Relaxed surfaces of Al5C3N (P63mc)

Miller indices refer to the conventional cell with roughly a = 3.3 Å, c = 21.6 Å. A slab's termination, or an adsorbate's site, needn't be the most stable one. Unless it was free, the lattice is the bulk crystal's, which may come from another functional.

A (0001) slab (10 Al, 6 C and 2 N atoms), relaxed in r2SCAN with the first 10 atoms held:
18
Lattice="3.2893 0 0 -1.6447 2.8486 0 0 0 33.7684" pbc="T T F"
Al 0 1.899 11.692
C 0 0 12.617
Al 1.645 0.95 13.682
C 1.645 0.95 15.57
Al 0 0 15.967
Al 1.645 0.95 17.801
C 0 0 18.103
Al 0 0 20.05
N 1.645 0.95 20.693
Al 1.645 0.95 22.534
Al 0 1.899 6.976
C 0 0 7.232
Al 0 0 9.195
N 0 1.899 9.859
C 0 0 23.481
Al 0 1.899 24.503
C 0 1.899 26.437
Al 0 0 26.678

A (10-10) slab (40 Al, 24 C and 8 N atoms), relaxed in r2SCAN:
72
Lattice="3.2893 0 0 0 21.6825 0 0 0 24.365" pbc="T T F"
C 0 13.645 6.928
Al 0 15.624 6.966
Al 0 11.802 7.209
N 0 18.857 7.321
Al 0 20.61 7.342
Al 1.645 3.592 7.798
C 1.645 5.544 7.81
C 1.645 16.175 7.76
Al 1.645 13.935 7.917
Al 1.645 18.181 7.915
C 1.645 21.599 8.025
C 1.645 10.841 8.1
Al 1.645 7.364 8.259
C 0 2.968 8.575
Al 0 1.03 8.745
Al 0 5.263 8.787
Al 0 9.911 8.946
N 0 8.053 8.971
Al 1.645 15.89 9.75
Al 1.645 20.656 9.831
Al 1.645 11.841 9.929
C 1.645 13.732 9.881
N 1.645 18.806 9.931
Al 0 3.334 10.608
C 0 5.445 10.724
C 0 16.225 10.734
Al 0 18.187 10.742
C 0 21.665 10.734
Al 0 14.125 10.839
Al 0 7.395 10.881
C 0 10.794 10.861
Al 1.645 1.001 11.625
C 1.645 2.914 11.565
Al 1.645 5.109 11.701
N 1.645 8.023 11.723
Al 1.645 9.879 11.789
N 0 18.864 12.642
Al 0 20.721 12.576
Al 0 11.843 12.74
Al 0 15.951 12.664
C 0 13.755 12.8
Al 1.645 3.283 13.526
Al 1.645 18.236 13.484
C 1.645 21.635 13.504
C 1.645 5.383 13.631
Al 1.645 7.346 13.623
C 1.645 10.823 13.631
C 1.645 16.287 13.641
Al 1.645 14.176 13.757
Al 0 1 14.436
N 0 7.965 14.434
C 0 2.891 14.484
Al 0 9.815 14.534
Al 0 5.049 14.615
N 1.645 18.894 15.394
Al 1.645 20.752 15.419
Al 1.645 11.871 15.62
Al 1.645 16.104 15.578
C 1.645 13.809 15.79
Al 0 18.205 16.106
C 0 0 16.265
C 0 10.757 16.34
Al 0 3.093 16.448
Al 0 7.339 16.45
C 0 5.334 16.605
Al 0 14.433 16.567
C 0 16.386 16.555
N 1.645 8.015 17.044
Al 1.645 9.769 17.023
Al 1.645 0.96 17.156
C 1.645 2.804 17.437
Al 1.645 4.783 17.399

A (20-21) slab (80 Al, 48 C and 16 N atoms), relaxed in r2SCAN with the first 55 atoms held:
144
Lattice="3.2893 0 0 1.6447 43.4585 0 0 0 25.6334" pbc="T T F"
C 3.289 10.381 10.68
Al 3.289 13.724 10.9
Al 1.645 0.563 10.987
C 3.289 15.855 11.04
C 1.645 2.447 11.111
Al 3.289 17.797 11.167
Al 1.645 33.142 11.224
Al 1.645 4.674 11.257
C 1.645 35.025 11.347
N 1.645 7.559 11.446
C 3.289 21.199 11.391
Al 1.645 37.252 11.494
Al 1.645 9.396 11.567
Al 3.289 24.542 11.61
N 1.645 40.138 11.683
C 3.289 26.673 11.75
Al 1.645 41.974 11.804
Al 3.289 28.615 11.878
C 3.289 32.016 12.101
Al 3.289 35.36 12.321
Al 1.645 22.199 12.408
C 1.645 24.083 12.532
C 3.289 37.491 12.461
Al 3.289 11.319 12.645
Al 3.289 39.433 12.589
Al 1.645 26.31 12.678
C 3.289 13.202 12.769
C 3.289 42.834 12.812
Al 3.289 15.429 12.915
N 1.645 29.195 12.868
Al 1.645 2.719 13.032
Al 1.645 31.032 12.988
N 3.289 18.315 13.105
C 1.645 4.85 13.172
Al 3.289 20.152 13.225
Al 1.645 6.793 13.299
C 1.645 10.194 13.523
Al 1.645 13.537 13.742
Al 3.289 0.377 13.829
C 1.645 15.668 13.882
C 3.289 2.26 13.953
Al 1.645 17.611 14.01
Al 3.289 4.487 14.099
Al 3.289 32.955 14.066
C 1.645 21.012 14.233
C 3.289 34.838 14.19
N 3.289 7.373 14.289
Al 3.289 37.065 14.336
Al 3.289 9.209 14.41
Al 1.645 24.355 14.453
N 3.289 39.951 14.526
C 1.645 26.486 14.593
Al 3.289 41.787 14.646
Al 1.645 28.429 14.721
C 1.645 31.83 14.944
C 3.289 13.532 6.993
Al 3.289 11.666 7.14
Al 3.289 15.509 7.188
Al 1.645 3.276 7.314
C 1.645 5.237 7.408
N 3.289 18.683 7.775
Al 1.645 7.041 7.935
C 1.645 10.627 7.945
Al 3.289 20.429 7.941
Al 1.645 13.763 8.005
C 1.645 15.987 8.035
C 3.289 2.611 8.065
Al 3.289 0.641 8.203
Al 1.645 17.978 8.329
Al 3.289 4.905 8.367
C 3.289 35.213 8.411
Al 3.289 33.341 8.556
Al 3.289 37.203 8.622
N 3.289 7.742 8.664
Al 3.289 9.616 8.713
C 1.645 21.357 8.701
Al 1.645 24.939 8.75
C 1.645 26.889 8.836
Al 3.289 42.15 9.054
N 3.289 40.381 9.154
Al 1.645 28.7 9.306
C 1.645 32.28 9.344
Al 1.645 35.461 9.439
Al 3.289 22.387 9.53
C 3.289 24.321 9.535
C 1.645 37.653 9.492
Al 1.645 39.681 9.725
Al 1.645 11.497 9.836
Al 3.289 26.537 9.805
C 1.645 13.396 9.932
Al 1.645 15.595 10.011
N 3.289 29.393 10.038
Al 3.289 2.89 10.146
Al 3.289 31.273 10.126
C 1.645 43.111 10.059
C 3.289 5.037 10.301
N 1.645 18.444 10.381
Al 1.645 20.289 10.44
Al 3.289 6.977 10.545
Al 3.289 22.012 15.215
Al 1.645 35.191 15.23
C 1.645 37.287 15.31
Al 1.645 39.254 15.326
C 3.289 23.906 15.371
Al 1.645 11.154 15.554
Al 3.289 26.1 15.579
N 3.289 28.962 15.585
C 1.645 42.668 15.56
C 1.645 13.07 15.775
Al 1.645 15.281 15.795
Al 3.289 30.808 15.767
Al 3.289 2.435 15.889
N 1.645 18.144 15.927
C 3.289 4.645 16.118
Al 1.645 20.013 16.089
Al 3.289 6.639 16.183
C 3.289 10.049 16.254
Al 3.289 13.568 16.64
Al 3.289 17.363 16.569
Al 1.645 0.211 16.772
C 3.289 15.511 16.804
C 1.645 2.115 16.866
Al 1.645 4.066 16.923
N 1.645 7.264 16.858
Al 1.645 9.014 16.902
C 3.289 20.906 16.981
Al 1.645 32.772 16.968
C 1.645 34.684 17.224
Al 1.645 37.014 17.236
N 1.645 39.674 17.224
Al 3.289 24.029 17.33
Al 1.645 41.541 17.489
C 3.289 26.223 17.585
Al 3.289 28.241 17.554
C 3.289 31.621 17.635
Al 1.645 21.835 17.917
Al 3.289 39.048 17.936
Al 3.289 35.248 18.056
C 3.289 42.231 18.059
N 1.645 28.852 18.202
C 3.289 37.181 18.237
C 1.645 23.664 18.307
Al 1.645 30.607 18.265
Al 1.645 25.652 18.371

A (21-30) slab (100 Al, 60 C and 20 N atoms), relaxed in r2SCAN:
180
Lattice="8.7027 0 0 0 21.6825 0 0 0 24.3279" pbc="T T F"
C 0.756 13.74 6.807
Al 0.703 15.74 6.884
C 2.515 5.446 7.129
Al 2.461 3.481 7.164
Al 0.822 11.87 7.153
C 2.559 16.203 7.214
Al 2.578 14.219 7.308
N 0.727 18.892 7.308
Al 0.812 20.658 7.34
C 4.317 2.967 7.459
Al 4.35 4.991 7.593
Al 2.583 7.276 7.648
C 2.392 10.817 7.593
Al 2.299 18.052 7.635
C 2.439 21.675 7.568
Al 4.013 1.095 7.696
N 4.171 8.098 7.933
Al 4.006 9.857 7.9
C 6.238 13.738 7.97
Al 6.246 15.721 8.036
Al 6.369 11.892 8.235
C 8.089 16.215 8.217
Al 8.008 3.503 8.315
C 8.008 5.446 8.286
Al 8.159 14.034 8.303
N 6.348 18.887 8.348
Al 8.086 18.21 8.419
Al 6.411 20.64 8.369
C 1.147 2.968 8.506
C 8.104 10.904 8.544
Al 1.213 5.154 8.614
C 8.144 21.589 8.561
Al 1.187 1.042 8.72
Al 8.128 7.266 8.714
N 1.178 7.987 8.834
Al 1.167 9.864 8.802
C 3.153 13.765 9.106
Al 3.157 15.914 9.106
Al 3.128 20.667 9.116
Al 3.04 11.873 9.152
N 3.178 18.799 9.204
Al 4.927 3.251 9.357
C 4.944 5.426 9.371
C 5.03 16.222 9.422
C 5.002 21.677 9.437
Al 4.943 7.403 9.478
C 4.994 10.814 9.482
Al 5.019 14.061 9.49
Al 5.052 18.194 9.484
C 6.809 2.925 9.703
Al 6.909 1.023 9.783
Al 6.785 5.128 9.799
Al 6.862 9.877 9.828
N 6.819 8.021 9.866
Al 0.005 15.919 10.134
C 0.03 13.765 10.185
Al 0.019 11.863 10.255
N 0.065 18.795 10.306
Al 0.058 20.647 10.257
Al 1.812 3.319 10.43
C 1.832 5.419 10.466
C 1.888 16.241 10.548
Al 1.863 7.376 10.613
C 1.857 10.799 10.636
Al 1.894 14.147 10.584
Al 1.894 18.195 10.61
C 1.887 21.631 10.602
C 3.682 2.891 10.817
Al 3.712 0.98 10.879
Al 3.708 5.099 10.856
N 3.71 8.01 10.942
Al 3.706 9.868 10.938
Al 5.599 11.825 11.309
C 5.627 13.724 11.324
Al 5.628 15.924 11.26
N 5.62 18.845 11.314
Al 5.619 20.697 11.26
Al 7.43 3.293 11.563
C 7.425 5.416 11.611
C 7.496 16.236 11.638
Al 7.491 18.201 11.636
C 7.46 21.641 11.639
Al 7.421 7.376 11.664
C 7.444 10.791 11.674
Al 7.509 14.126 11.67
C 0.6 2.898 11.909
Al 0.658 0.985 11.959
Al 0.605 5.106 11.951
N 0.581 8.006 11.964
Al 0.611 9.866 12.002
Al 2.497 20.708 12.325
Al 2.451 11.826 12.369
C 2.508 13.739 12.418
Al 2.503 15.948 12.377
N 2.527 18.848 12.363
Al 4.302 3.285 12.658
C 4.315 5.395 12.689
Al 4.32 7.36 12.692
C 4.351 10.799 12.689
C 4.386 16.257 12.716
Al 4.39 18.217 12.664
C 4.367 21.633 12.654
Al 4.381 14.134 12.765
Al 6.212 0.983 13.018
C 6.184 2.883 13.004
N 6.191 8.003 13.014
Al 6.183 5.083 13.068
Al 6.191 9.856 13.068
Al 8.099 11.821 13.449
N 8.101 18.851 13.386
Al 8.105 20.709 13.39
C 8.129 13.733 13.511
Al 8.103 15.94 13.472
Al 1.214 3.306 13.744
Al 1.215 7.354 13.718
C 1.221 10.79 13.726
Al 1.245 18.217 13.715
C 1.251 21.64 13.692
C 1.221 5.4 13.78
Al 1.296 14.16 13.898
C 1.276 16.261 13.862
N 3.043 7.954 14.022
Al 3.089 1.021 14.073
C 3.078 2.923 14.143
Al 3.05 9.806 14.071
Al 3.103 5.078 14.194
Al 4.901 11.864 14.544
Al 5.026 15.969 14.529
N 4.992 18.862 14.462
Al 4.949 20.718 14.5
C 5.002 13.766 14.625
Al 6.792 3.22 14.838
Al 6.759 7.353 14.844
Al 6.868 18.244 14.85
C 6.817 21.655 14.846
C 6.781 5.381 14.906
C 6.809 10.835 14.891
Al 6.884 14.093 14.971
C 6.867 16.268 14.956
N 8.633 7.958 15.123
Al 0.068 1.032 15.176
C 8.658 2.924 15.222
Al 8.653 5.073 15.222
Al 8.683 9.826 15.212
N 1.93 18.828 15.494
Al 1.941 20.705 15.526
Al 1.921 11.883 15.608
Al 3.683 18.107 15.614
Al 1.895 15.995 15.714
C 3.707 0.063 15.784
C 3.667 10.748 15.767
C 1.961 13.809 15.822
Al 3.724 7.368 15.909
Al 3.651 3.192 16.025
N 5.463 8.046 15.98
Al 5.4 9.799 15.959
Al 3.803 14.344 16.013
C 3.803 16.287 16.042
Al 5.442 1.051 16.093
C 3.722 5.374 16.111
Al 5.565 4.88 16.292
C 5.573 2.897 16.358
N 7.64 18.939 16.395
Al 7.805 20.698 16.428
Al 7.798 11.936 16.632
Al 0.809 7.21 16.693
Al 7.46 15.832 16.735
Al 0.526 18.117 16.68
C 0.716 21.659 16.735
C 0.669 10.834 16.76
C 7.494 13.808 16.869
Al 0.53 3.377 17.02
N 2.381 8.051 17.02
Al 2.296 9.816 16.988
C 0.549 5.361 17.114
Al 2.286 1.029 17.175
Al 0.647 14.322 17.164
C 0.593 16.287 17.199
Al 2.405 4.899 17.444
C 2.352 2.898 17.521
